Relaxed structures from a DFT study of an O vacancy in amorphous In-Ga oxide (In:Ga = 1:5)

They can include metastable forms and reference structures, such as a clean host or a free molecule. Learned potentials proposed many of the starting structures, and made any amorphous part.

A periodic cell (Ga60In12O107, charge +2), relaxed in r2SCAN:
179
Lattice="13.1346 0 0 0 13.1346 0 0 0 13.1346" pbc="T T T"
Ga 0.555 6.441 0.133
O 3.922 9.492 0.149
O 9.384 1.804 0.167
O 6.794 9.63 0.226
O 1.09 12.63 0.48
O 11.921 10.666 0.639
Ga 10.52 7.428 0.749
O 9.546 9.005 0.81
Ga 2.232 9.259 0.835
O 7.724 4.534 0.992
O 8.857 11.52 1.033
Ga 0.114 3.373 1.105
Ga 3.136 2.027 1.187
O 4.959 7.037 1.202
O 1.527 7.597 1.233
O 6.893 0.676 1.317
O 0.105 5.209 1.441
In 6.395 2.912 1.562
Ga 10.109 2.177 1.781
In 5.443 9.095 1.758
O 3.485 0.318 1.867
O 4.331 3.229 1.867
Ga 5.204 12.77 1.852
O 1.522 2.487 1.956
O 11.824 2.716 2.04
Ga 1.976 12.346 2.031
O 10.123 6.219 2.136
Ga 8.284 12.828 2.17
O 11.879 8.046 2.291
Ga 8.636 10.078 2.254
O 2.236 10.468 2.27
Ga 8.719 5.087 2.424
Ga 11.809 9.939 2.358
O 5.371 11.034 2.482
Ga 4.249 6.563 2.84
O 7.447 8.779 2.842
O 9.621 0.735 2.89
O 9.517 3.538 2.963
O 2.725 5.507 2.96
In 0.851 6.424 2.993
O 10.212 10.291 3.268
O 1.292 0.004 3.529
Ga 3.702 3.983 3.457
O 4.464 8.271 3.484
O 7.89 11.562 3.503
O 6.641 3.061 3.624
Ga 10.966 7.11 3.59
O 12.946 10.461 3.609
O 5.645 0.164 3.658
Ga 1.289 1.925 3.76
O 7.745 5.895 3.76
Ga 1.454 9.785 3.831
In 11.333 3.733 4.008
O 4.986 5.245 4.003
Ga 6.147 11.558 4.135
O 1.527 7.954 4.234
O 2.973 2.595 4.327
O 12.234 5.872 4.295
Ga 7.952 7.711 4.273
O 0.192 3.292 4.434
Ga 6.635 4.65 4.577
O 9.757 7.886 4.654
Ga 9.85 0.75 4.771
In 6.267 1.488 5.118
O 11.188 1.915 5.145
Ga 10.117 10.552 5.086
Ga 5.007 8.671 5.2
O 5.123 10.514 5.341
Ga 1.507 12.528 5.321
O 1.847 10.641 5.411
O 8.336 1.602 5.451
O 6.669 7.941 5.576
O 1.203 1.266 5.679
O 9.898 4.49 5.748
O 9.822 12.294 5.665
O 3.315 13.056 5.905
Ga 2.067 7.473 5.962
O 11.514 9.646 5.983
Ga 3.141 1.857 6.061
Ga 12.829 2.321 6.088
O 6.379 12.598 6.132
Ga 12.73 5.59 6.193
O 3.842 7.717 6.219
O 13.015 12.043 6.225
O 4.875 2.464 6.293
Ga 8.772 3.151 6.347
O 7.147 4.176 6.296
O 8.712 9.956 6.288
O 1.407 5.769 6.368
Ga 0.158 10.178 6.457
Ga 4.633 11.943 6.513
Ga 10.524 8.355 6.831
O 12.415 3.962 6.958
O 11.544 6.735 6.975
O 1.022 8.55 6.966
In 8.154 11.863 6.997
O 9.052 7.248 7.07
Ga 9.973 5.675 7.18
O 3.947 5.203 7.25
O 2.235 2.856 7.433
In 7.464 8.494 7.516
Ga 2.277 4.696 7.744
O 12.523 1.506 7.775
In 5.579 3.976 7.785
Ga 12.812 12.831 7.846
O 9.456 2.37 7.887
Ga 4.395 6.982 7.935
O 5.467 8.608 8.161
O 4.365 11.408 8.243
O 6.615 1.944 8.274
O 0.122 10.261 8.401
O 1.372 12.92 8.55
O 10.37 9.256 8.594
Ga 1.952 1.581 8.75
In 11.361 3.014 8.653
O 5.828 5.982 8.701
O 3.627 0.78 8.774
O 9.962 4.813 8.781
O 2.797 7.39 8.795
Ga 1.474 8.872 8.783
O 7.292 10.504 8.824
O 8.504 12.829 8.794
O 11.45 12.192 8.911
Ga 8.248 1.522 8.97
Ga 5.431 10.161 9.116
Ga 11.689 10.385 9.287
Ga 2.836 12.007 9.301
Ga 5.158 1.547 9.35
O 7.987 7.564 9.439
O 1.812 4.899 9.502
O 2.535 10.118 9.717
O 4.904 3.333 9.766
Ga 9.513 8.343 9.968
O 12.211 4.292 10.132
O 0.648 7.815 10.133
Ga 8.271 11.525 10.142
O 1.175 2.218 10.234
Ga 6.72 6.487 10.182
Ga 10.725 5.308 10.377
Ga 2.116 6.548 10.394
O 10.826 7.129 10.433
O 11.004 1.734 10.47
Ga 11.23 13.062 10.537
O 8.268 1.827 10.79
O 5.472 0.588 10.854
Ga 0.743 3.954 10.884
O 4.932 10.247 10.888
O 7.123 4.895 11.086
Ga 12.305 8.077 11.132
O 11.722 9.823 11.06
O 9.863 11.978 11.085
O 2.632 12.529 11.082
O 8.807 9.453 11.284
Ga 5.475 3.913 11.426
Ga 3.17 9.548 11.412
O 3.223 7.65 11.519
O 12.724 12.631 11.518
Ga 9.788 2.467 11.646
O 7.291 11.92 11.62
O 6.275 7.468 11.719
O 9.858 4.338 11.766
O 1.18 5.607 11.807
Ga 4.032 0.189 11.912
In 1.11 0.96 11.939
O 4.336 5.157 12.01
In 7.094 0.82 12.23
Ga 5.928 10.881 12.312
O 1.411 9.903 12.422
O 0.312 2.914 12.505
Ga 8.297 5.121 12.47
Ga 4.627 6.855 12.504
Ga 7.814 8.355 12.492
O 3.088 1.653 12.551
O 6.088 2.654 12.664
In 10.102 10.642 12.656
Ga 0.183 11.284 12.688
O 8.92 6.843 12.75
O 12.074 7.291 12.799
O 5.04 12.309 13.115

A periodic cell (Ga60In12O107, charge +2), relaxed in HSE06:
179
Lattice="13.1346 0 0 0 13.1346 0 0 0 13.1346" pbc="T T T"
Ga 0.546 6.432 0.132
O 9.408 1.807 0.165
O 3.902 9.484 0.152
O 6.776 9.621 0.206
O 1.082 12.639 0.492
O 11.9 10.685 0.645
Ga 10.519 7.433 0.756
O 9.564 9.013 0.829
Ga 2.214 9.261 0.835
O 7.734 4.522 0.987
O 8.853 11.512 1.032
Ga 0.121 3.367 1.108
Ga 3.13 2.013 1.198
O 4.956 7.048 1.194
O 1.507 7.598 1.229
O 6.885 0.673 1.305
O 0.128 5.202 1.445
In 6.389 2.919 1.554
In 5.437 9.098 1.747
Ga 10.121 2.166 1.78
Ga 5.199 12.761 1.845
O 3.481 0.304 1.865
O 4.33 3.207 1.874
O 1.526 2.489 1.967
O 11.831 2.711 2.036
Ga 1.967 12.344 2.039
O 10.133 6.206 2.126
Ga 8.275 12.824 2.157
O 11.859 8.053 2.288
Ga 8.636 10.077 2.26
O 2.21 10.466 2.271
Ga 8.729 5.08 2.413
Ga 11.778 9.943 2.359
O 5.355 11.028 2.474
Ga 4.268 6.561 2.834
O 7.438 8.78 2.826
O 9.604 0.735 2.885
O 9.537 3.539 2.95
O 2.737 5.519 2.962
In 0.866 6.425 2.987
O 10.194 10.297 3.292
Ga 3.695 3.984 3.446
O 1.296 0.01 3.537
O 4.491 8.26 3.483
O 7.866 11.562 3.483
O 6.649 3.05 3.607
Ga 10.966 7.1 3.582
O 12.925 10.451 3.602
O 5.642 0.156 3.652
O 7.74 5.883 3.739
Ga 1.288 1.928 3.77
Ga 1.428 9.782 3.83
In 11.333 3.718 4.003
O 4.994 5.23 3.979
Ga 6.132 11.55 4.12
Ga 7.947 7.7 4.243
O 1.523 7.952 4.235
O 2.961 2.615 4.337
O 12.244 5.868 4.283
O 0.175 3.281 4.435
Ga 6.638 4.637 4.56
O 9.742 7.872 4.622
Ga 9.836 0.745 4.765
In 6.266 1.48 5.1
O 11.177 1.906 5.131
Ga 10.101 10.536 5.112
Ga 5.019 8.669 5.2
O 5.122 10.516 5.337
Ga 1.504 12.534 5.327
O 8.328 1.608 5.449
O 1.824 10.646 5.399
O 6.686 7.951 5.563
O 1.2 1.273 5.683
O 9.894 4.487 5.746
O 9.797 12.291 5.655
O 3.308 13.057 5.914
Ga 2.071 7.477 5.964
O 11.511 9.647 6.003
Ga 3.146 1.859 6.061
Ga 12.811 2.306 6.083
O 6.369 12.603 6.137
Ga 12.744 5.569 6.172
O 3.849 7.718 6.217
O 13.026 12.048 6.25
O 4.887 2.452 6.279
Ga 8.762 3.156 6.344
O 7.139 4.176 6.283
O 8.69 9.983 6.314
O 1.413 5.773 6.375
Ga 0.164 10.186 6.469
Ga 4.63 11.943 6.513
O 12.41 3.951 6.944
Ga 10.591 8.347 6.898
O 11.572 6.719 6.967
O 1.044 8.565 6.97
In 8.14 11.884 6.991
O 9.098 7.272 7.08
Ga 9.989 5.679 7.163
O 3.951 5.203 7.26
O 2.257 2.85 7.445
In 7.489 8.501 7.493
Ga 2.284 4.694 7.747
O 12.495 1.504 7.767
In 5.578 3.977 7.776
O 9.443 2.395 7.892
Ga 4.404 6.988 7.934
Ga 12.822 12.842 7.864
O 5.497 8.611 8.148
O 4.357 11.394 8.239
O 6.612 1.966 8.292
O 0.125 10.249 8.407
In 11.355 3.014 8.644
O 10.401 9.249 8.623
O 1.384 12.933 8.556
O 5.83 5.982 8.694
O 3.646 0.776 8.786
Ga 1.984 1.583 8.768
O 9.986 4.822 8.764
O 2.81 7.396 8.802
Ga 1.482 8.872 8.79
O 7.293 10.53 8.843
O 8.503 12.851 8.776
O 11.479 12.192 8.938
Ga 8.245 1.539 8.972
Ga 5.441 10.159 9.112
Ga 11.708 10.39 9.314
Ga 2.837 12.001 9.306
Ga 5.162 1.561 9.364
O 7.992 7.575 9.423
O 1.807 4.905 9.499
O 2.532 10.118 9.731
O 4.913 3.347 9.764
Ga 9.515 8.339 9.979
O 12.207 4.268 10.132
O 0.646 7.816 10.133
Ga 8.264 11.567 10.129
O 1.197 2.219 10.245
Ga 6.73 6.492 10.163
Ga 10.731 5.3 10.367
Ga 2.108 6.551 10.391
O 10.825 7.118 10.439
O 10.985 1.728 10.463
Ga 11.226 13.062 10.555
O 8.267 1.818 10.796
O 5.463 0.609 10.872
Ga 0.743 3.952 10.883
O 4.935 10.243 10.883
O 7.123 4.912 11.087
Ga 12.301 8.067 11.134
O 11.728 9.811 11.073
O 9.867 11.951 11.072
O 2.631 12.539 11.078
O 8.817 9.422 11.307
Ga 5.481 3.925 11.424
Ga 3.172 9.543 11.42
O 3.221 7.646 11.518
O 12.716 12.647 11.542
Ga 9.784 2.47 11.644
O 7.29 11.942 11.614
O 9.845 4.34 11.747
O 6.268 7.461 11.699
O 1.169 5.609 11.8
Ga 4.025 0.185 11.918
In 1.109 0.962 11.944
O 4.345 5.149 12.039
In 7.081 0.835 12.229
Ga 5.937 10.889 12.296
O 1.403 9.921 12.433
O 0.323 2.911 12.509
Ga 8.297 5.126 12.47
Ga 4.626 6.852 12.499
Ga 7.793 8.343 12.482
O 3.08 1.636 12.567
O 6.102 2.67 12.663
In 10.088 10.634 12.66
Ga 0.171 11.296 12.709
O 8.903 6.847 12.772
O 12.068 7.281 12.799
O 5.036 12.301 13.108

A periodic cell (Ga60In12O107, charge +2), relaxed in r2SCAN:
179
Lattice="13.1346 0 0 0 13.1346 0 0 0 13.1346" pbc="T T T"
Ga 0.537 6.454 0.134
O 3.951 9.467 0.146
O 9.383 1.822 0.157
O 6.805 9.62 0.229
O 1.1 12.636 0.481
O 11.932 10.647 0.584
Ga 10.509 7.421 0.747
O 9.548 9.003 0.806
Ga 2.253 9.261 0.828
O 7.73 4.513 1.006
O 8.871 11.523 1.022
Ga 0.127 3.375 1.106
Ga 3.151 2.022 1.188
O 4.957 7.018 1.213
O 1.527 7.605 1.225
O 6.907 0.674 1.323
O 0.106 5.212 1.438
In 6.406 2.892 1.583
Ga 10.118 2.188 1.773
In 5.456 9.091 1.765
O 3.502 0.315 1.867
O 4.34 3.239 1.859
Ga 5.22 12.761 1.861
O 1.538 2.491 1.955
O 11.836 2.718 2.038
Ga 1.988 12.341 2.031
O 10.13 6.222 2.141
Ga 8.311 12.831 2.166
O 11.901 8.038 2.29
Ga 11.838 9.931 2.302
Ga 8.654 10.084 2.256
O 2.287 10.468 2.264
Ga 8.727 5.089 2.432
O 5.406 11.03 2.491
O 9.632 0.753 2.893
Ga 4.253 6.559 2.855
O 7.459 8.791 2.867
O 9.534 3.544 2.963
O 2.728 5.506 2.966
In 0.859 6.428 2.985
O 10.258 10.298 3.22
O 1.319 0.007 3.532
Ga 3.708 3.979 3.454
O 4.468 8.268 3.487
O 12.984 10.534 3.505
O 7.923 11.562 3.494
O 6.632 3.058 3.64
Ga 10.993 7.104 3.592
O 5.666 0.156 3.669
Ga 1.307 1.92 3.759
O 7.738 5.902 3.752
Ga 1.454 9.803 3.811
In 11.356 3.743 4.007
O 4.979 5.244 4.025
Ga 6.187 11.552 4.146
O 1.516 7.971 4.224
O 2.994 2.586 4.324
O 12.261 5.867 4.282
Ga 7.963 7.718 4.288
O 0.219 3.29 4.429
Ga 6.638 4.654 4.574
O 9.769 7.831 4.668
Ga 9.854 0.798 4.784
Ga 10.266 10.673 5.015
In 6.296 1.464 5.134
O 11.212 1.942 5.155
Ga 5.001 8.666 5.205
O 5.133 10.498 5.334
Ga 1.527 12.526 5.325
O 8.348 1.669 5.437
O 1.846 10.638 5.398
O 6.638 7.863 5.573
O 1.227 1.266 5.687
O 9.926 4.509 5.732
O 9.847 12.346 5.669
Ga 2.057 7.491 5.946
O 11.58 9.65 5.908
O 3.347 13.047 5.908
Ga 3.154 1.846 6.06
Ga 12.859 2.351 6.089
O 8.921 9.902 6.138
O 6.446 12.534 6.12
Ga 12.724 5.653 6.203
O 3.84 7.686 6.213
O 13.033 12.048 6.225
O 4.892 2.465 6.281
O 7.159 4.231 6.309
Ga 8.789 3.198 6.355
O 1.414 5.785 6.373
Ga 0.168 10.172 6.469
Ga 4.673 11.933 6.511
Ga 10.307 8.501 6.684
O 11.522 6.834 6.897
O 12.445 4.003 6.962
O 1.06 8.569 6.983
In 8.197 11.675 7.014
O 9.013 7.197 7.07
Ga 10.056 5.703 7.158
O 2.25 2.859 7.43
O 3.943 5.198 7.359
In 7.186 7.791 7.638
O 12.557 1.531 7.775
In 5.588 3.947 7.763
Ga 2.237 4.691 7.756
Ga 12.822 12.847 7.838
O 9.465 2.392 7.885
Ga 4.302 6.985 7.958
O 5.378 8.607 8.2
O 4.398 11.419 8.247
O 6.623 1.932 8.256
O 0.11 10.263 8.406
O 10.311 9.303 8.549
O 1.386 12.921 8.544
In 11.374 3.029 8.65
O 5.964 6.085 8.591
Ga 1.956 1.583 8.747
O 8.534 12.809 8.742
O 3.638 0.791 8.77
O 9.997 4.827 8.752
O 2.752 7.388 8.832
Ga 1.451 8.888 8.807
Ga 8.264 1.491 8.931
O 7.324 10.512 8.851
O 11.458 12.208 8.896
Ga 5.493 10.186 9.113
Ga 11.655 10.387 9.249
Ga 5.175 1.543 9.347
Ga 2.854 12.011 9.294
O 1.782 4.901 9.513
O 8.028 7.412 9.561
O 2.537 10.129 9.711
O 4.94 3.344 9.753
Ga 9.498 8.375 9.924
O 12.202 4.3 10.148
Ga 8.272 11.56 10.131
O 1.185 2.223 10.234
O 0.633 7.825 10.158
Ga 6.677 6.412 10.275
Ga 10.716 5.33 10.363
Ga 2.086 6.546 10.422
O 10.811 7.151 10.413
O 11.02 1.737 10.461
Ga 11.245 13.063 10.529
O 8.277 1.801 10.764
O 5.486 0.595 10.856
Ga 0.73 3.951 10.893
O 4.949 10.25 10.883
O 11.693 9.832 11.027
O 7.107 4.834 11.124
Ga 12.273 8.091 11.124
O 9.866 11.995 11.078
O 2.651 12.535 11.077
O 8.801 9.439 11.281
Ga 3.184 9.559 11.399
Ga 5.447 3.875 11.454
O 3.199 7.662 11.531
O 12.744 12.638 11.504
Ga 9.789 2.463 11.622
O 7.305 11.925 11.63
O 9.849 4.337 11.741
O 6.251 7.462 11.745
O 1.179 5.598 11.828
Ga 4.049 0.185 11.917
In 1.127 0.963 11.936
O 4.339 5.204 11.904
In 7.113 0.821 12.234
Ga 5.944 10.876 12.314
O 1.444 9.924 12.418
O 3.108 1.656 12.549
O 0.32 2.908 12.508
Ga 8.307 5.098 12.489
Ga 4.593 6.875 12.525
Ga 7.82 8.345 12.487
In 10.097 10.638 12.633
O 6.066 2.632 12.685
Ga 0.203 11.294 12.672
O 8.906 6.826 12.771
O 12.056 7.295 12.792
O 5.051 12.301 13.12

A periodic cell (Ga60In12O107, charge +2), relaxed in HSE06:
179
Lattice="13.1346 0 0 0 13.1346 0 0 0 13.1346" pbc="T T T"
Ga 0.526 6.447 0.134
O 9.399 1.827 0.152
O 3.931 9.457 0.151
O 6.789 9.61 0.21
O 1.096 12.646 0.494
O 11.912 10.664 0.578
Ga 10.508 7.43 0.759
O 9.566 9.013 0.821
Ga 2.237 9.262 0.829
O 7.74 4.505 1.008
O 8.865 11.517 1.019
Ga 0.136 3.369 1.109
Ga 3.147 2.007 1.201
O 4.958 7.029 1.207
O 1.507 7.606 1.221
O 6.899 0.672 1.315
O 0.127 5.205 1.442
In 6.403 2.898 1.578
Ga 10.128 2.181 1.768
In 5.452 9.094 1.755
O 3.501 0.3 1.868
O 4.341 3.217 1.868
Ga 5.218 12.75 1.856
O 1.544 2.492 1.965
O 11.841 2.715 2.029
Ga 1.98 12.337 2.041
O 10.132 6.223 2.144
Ga 8.305 12.827 2.154
O 11.88 8.051 2.289
Ga 11.811 9.94 2.292
Ga 8.656 10.085 2.259
O 2.269 10.465 2.267
Ga 8.737 5.086 2.428
O 5.397 11.023 2.487
Ga 4.272 6.558 2.85
O 9.616 0.757 2.885
O 9.557 3.549 2.949
O 7.46 8.792 2.858
O 2.74 5.518 2.968
In 0.874 6.429 2.979
O 10.248 10.312 3.232
Ga 3.701 3.98 3.443
O 1.326 0.013 3.542
O 4.496 8.258 3.486
O 12.97 10.535 3.482
O 7.905 11.564 3.477
O 6.643 3.051 3.626
Ga 10.997 7.103 3.594
O 5.662 0.148 3.668
O 7.741 5.893 3.744
Ga 1.307 1.922 3.767
Ga 1.427 9.802 3.809
In 11.359 3.733 3.998
O 4.989 5.229 4.002
Ga 6.178 11.546 4.138
O 1.508 7.97 4.226
O 2.983 2.606 4.335
O 12.271 5.864 4.267
Ga 7.965 7.712 4.269
O 0.204 3.277 4.428
Ga 6.642 4.644 4.559
O 9.765 7.831 4.659
Ga 9.84 0.803 4.775
Ga 10.27 10.68 5.024
In 6.297 1.457 5.116
O 11.201 1.94 5.142
Ga 5.01 8.664 5.204
O 5.132 10.498 5.331
Ga 1.524 12.531 5.331
O 8.338 1.678 5.435
O 1.823 10.643 5.385
O 6.651 7.869 5.565
O 1.226 1.273 5.691
O 9.922 4.506 5.729
O 9.828 12.353 5.655
Ga 2.059 7.497 5.947
O 11.584 9.659 5.917
O 3.342 13.047 5.919
Ga 3.156 1.846 6.058
Ga 12.843 2.34 6.083
O 6.443 12.528 6.121
Ga 12.732 5.641 6.187
O 3.845 7.684 6.212
O 8.937 9.921 6.159
O 4.902 2.447 6.27
O 7.146 4.23 6.299
O 13.047 12.052 6.251
Ga 8.781 3.205 6.351
O 1.416 5.792 6.384
Ga 0.172 10.177 6.481
Ga 4.672 11.931 6.512
Ga 10.306 8.514 6.691
O 12.442 3.997 6.949
O 11.533 6.83 6.866
O 1.091 8.588 6.989
In 8.193 11.686 7.011
Ga 10.075 5.707 7.14
O 9.028 7.199 7.074
O 2.275 2.854 7.445
O 3.948 5.198 7.375
In 7.184 7.737 7.62
O 12.531 1.53 7.767
In 5.58 3.934 7.75
Ga 2.242 4.69 7.76
O 9.452 2.419 7.888
Ga 12.834 12.858 7.857
Ga 4.303 6.991 7.959
O 5.406 8.6 8.195
O 4.386 11.401 8.241
O 6.619 1.945 8.275
O 0.11 10.249 8.413
In 11.37 3.029 8.64
O 5.969 6.082 8.584
O 10.324 9.29 8.557
O 1.398 12.934 8.553
O 10.026 4.836 8.734
O 8.546 12.832 8.723
O 3.658 0.787 8.787
Ga 1.989 1.584 8.767
O 2.761 7.391 8.842
Ga 1.455 8.888 8.817
Ga 8.264 1.507 8.93
O 7.314 10.564 8.86
O 11.485 12.203 8.919
Ga 5.499 10.181 9.107
Ga 11.658 10.381 9.256
Ga 2.855 12.003 9.302
Ga 5.18 1.553 9.367
O 1.776 4.907 9.511
O 8.025 7.422 9.548
O 2.536 10.127 9.729
O 4.952 3.356 9.754
Ga 9.501 8.371 9.927
Ga 8.266 11.609 10.12
O 1.209 2.223 10.246
O 12.197 4.274 10.151
O 0.63 7.827 10.162
Ga 6.688 6.413 10.263
Ga 10.722 5.319 10.355
Ga 2.074 6.549 10.422
O 10.806 7.137 10.42
O 11.002 1.728 10.453
Ga 11.245 13.059 10.542
O 8.276 1.794 10.766
O 5.479 0.618 10.882
Ga 0.73 3.947 10.893
O 4.955 10.245 10.879
O 11.68 9.813 11.023
O 7.105 4.848 11.13
Ga 12.265 8.081 11.125
O 9.868 11.975 11.068
O 2.652 12.542 11.075
O 8.805 9.41 11.296
Ga 3.188 9.552 11.411
Ga 5.453 3.883 11.457
O 3.198 7.655 11.532
O 12.741 12.654 11.526
Ga 9.787 2.464 11.618
O 7.305 11.95 11.624
O 9.836 4.337 11.724
O 6.242 7.45 11.73
O 1.163 5.6 11.822
Ga 4.044 0.178 11.928
In 1.129 0.965 11.942
O 4.341 5.187 11.945
In 7.107 0.838 12.235
Ga 5.956 10.884 12.298
O 1.437 9.941 12.43
O 0.333 2.905 12.512
Ga 8.308 5.102 12.493
Ga 4.591 6.867 12.523
Ga 7.801 8.332 12.475
O 3.102 1.639 12.567
In 10.081 10.628 12.63
O 6.083 2.648 12.688
Ga 0.196 11.309 12.692
O 8.889 6.828 12.795
O 12.049 7.288 12.794
O 5.047 12.287 13.117

A periodic cell (Ga60In12O107, charge +2), relaxed in r2SCAN:
179
Lattice="13.1346 0 0 0 13.1346 0 0 0 13.1346" pbc="T T T"
O 9.436 1.802 0.216
O 6.75 9.624 0.185
Ga 0.617 6.573 0.435
O 1.042 12.682 0.485
O 11.874 10.725 0.622
Ga 10.513 7.491 0.74
O 9.458 9.029 0.727
Ga 2.339 9.488 0.722
O 7.704 4.554 0.954
O 8.838 11.558 1.011
O 4.638 7.239 1.136
Ga 3.177 2.132 1.199
Ga 0.101 3.424 1.17
O 1.872 7.752 1.241
O 6.92 0.723 1.324
In 6.435 2.913 1.528
O 0.194 5.236 1.651
Ga 10.138 2.192 1.817
In 5.565 9.048 1.803
Ga 5.205 12.812 1.828
O 3.494 0.398 1.854
O 4.404 3.278 1.913
O 1.549 2.546 1.974
Ga 1.979 12.45 2.018
O 11.826 2.773 2.121
O 10.128 6.221 2.072
O 11.754 8.138 2.219
Ga 8.653 10.119 2.235
O 2.293 10.597 2.217
Ga 8.309 12.864 2.167
Ga 11.818 9.992 2.341
Ga 8.724 5.106 2.372
O 5.418 11.054 2.389
Ga 3.27 7.184 2.517
O 7.498 8.791 2.841
O 9.666 0.735 2.922
O 2.812 5.459 2.946
O 9.467 3.542 2.962
O 10.226 10.385 3.236
O 4.415 8.377 3.423
O 1.311 0.079 3.54
Ga 10.995 7.113 3.526
O 7.897 11.589 3.497
O 6.68 3.052 3.606
Ga 3.974 4.106 3.557
O 13.005 10.434 3.573
O 5.614 0.15 3.652
In 0.902 5.346 3.666
Ga 1.533 9.781 3.735
Ga 1.393 1.985 3.779
O 7.802 5.898 3.752
O 1.828 7.949 3.933
In 11.214 3.75 4.105
Ga 6.139 11.536 4.079
O 0.225 3.409 4.342
Ga 7.986 7.706 4.283
O 3.019 2.737 4.38
O 12.012 5.79 4.373
Ga 6.717 4.645 4.591
O 5.016 5.159 4.561
O 9.797 7.92 4.612
Ga 9.902 0.729 4.795
In 6.307 1.477 5.072
Ga 4.989 8.624 5.147
Ga 10.137 10.559 5.061
O 11.266 1.905 5.175
O 5.126 10.503 5.294
O 1.851 10.653 5.347
Ga 1.524 12.554 5.308
O 8.384 1.572 5.477
O 6.674 7.979 5.542
O 1.219 1.369 5.676
O 1.276 5.85 5.714
Ga 2.098 7.5 5.734
O 9.854 12.284 5.699
O 9.949 4.418 5.838
O 11.528 9.632 5.931
O 3.296 13.098 5.896
Ga 3.171 1.926 6.1
Ga 12.862 2.364 6.148
O 6.386 12.605 6.128
O 3.844 7.673 6.206
O 13.028 12.059 6.179
O 7.301 4.154 6.302
Ga 12.715 5.662 6.326
O 8.771 9.916 6.268
O 4.95 2.37 6.38
Ga 8.837 3.075 6.432
Ga 0.174 10.155 6.365
Ga 4.625 11.948 6.444
Ga 10.445 8.373 6.753
O 1.059 8.499 6.84
O 12.46 3.979 7.004
O 8.996 7.198 6.968
In 8.145 11.814 6.995
O 11.506 6.766 7.077
Ga 9.948 5.668 7.218
O 3.872 5.118 7.414
In 7.428 8.424 7.52
O 2.313 2.787 7.603
In 5.707 4.046 7.63
O 12.605 1.499 7.834
Ga 12.757 12.781 7.816
Ga 4.319 6.952 7.93
O 9.497 2.299 7.973
O 5.439 8.555 8.165
O 4.345 11.392 8.161
O 0.086 10.173 8.302
O 6.618 2.152 8.443
O 5.866 5.986 8.629
O 10.346 9.21 8.556
O 1.294 12.809 8.576
In 11.405 3.016 8.726
Ga 2.998 4.157 8.664
Ga 1.459 8.808 8.699
O 7.295 10.448 8.739
O 3.536 0.715 8.796
Ga 1.78 1.455 8.774
O 9.987 4.796 8.813
O 8.377 12.811 8.806
O 2.773 7.371 8.864
O 11.413 12.143 8.894
Ga 8.229 1.504 9.044
Ga 5.425 10.16 9.022
Ga 5.051 1.588 9.245
Ga 11.684 10.319 9.237
Ga 2.844 11.992 9.281
O 8.04 7.484 9.42
O 2.462 10.13 9.63
O 4.572 3.398 9.667
O 1.89 4.881 9.851
Ga 9.534 8.325 9.968
O 0.611 7.817 10.107
O 12.232 4.326 10.193
Ga 6.706 6.478 10.153
Ga 8.199 11.463 10.152
O 1.146 2.237 10.278
Ga 10.725 5.319 10.418
O 10.997 1.727 10.489
Ga 2.067 6.626 10.544
O 10.833 7.134 10.531
Ga 11.188 13.042 10.515
O 5.401 0.715 10.786
O 4.902 10.295 10.759
O 8.259 1.763 10.866
O 7.044 4.856 11.049
O 11.685 9.812 11.029
Ga 0.708 4.016 11.069
O 9.787 12.016 11.078
O 2.625 12.511 11.09
Ga 12.338 8.083 11.201
O 8.77 9.49 11.207
Ga 3.147 9.643 11.294
Ga 5.373 3.922 11.403
O 12.685 12.656 11.507
O 3.188 7.774 11.55
O 7.15 11.857 11.577
Ga 9.774 2.441 11.685
O 6.266 7.468 11.683
O 9.812 4.321 11.753
Ga 3.987 0.28 11.869
O 4.276 5.25 11.872
In 1.069 0.984 11.967
O 1.096 5.743 12.013
In 6.981 0.748 12.21
Ga 5.726 10.842 12.338
Ga 8.252 5.13 12.419
O 1.335 9.941 12.376
Ga 4.594 6.926 12.46
Ga 7.814 8.391 12.457
O 3.042 1.724 12.562
O 5.999 2.662 12.623
O 0.265 2.941 12.577
In 10.07 10.674 12.623
O 8.887 6.851 12.697
Ga 0.138 11.327 12.681
O 12.147 7.374 12.9
O 3.969 9.864 13.084
O 5.093 12.485 13.064
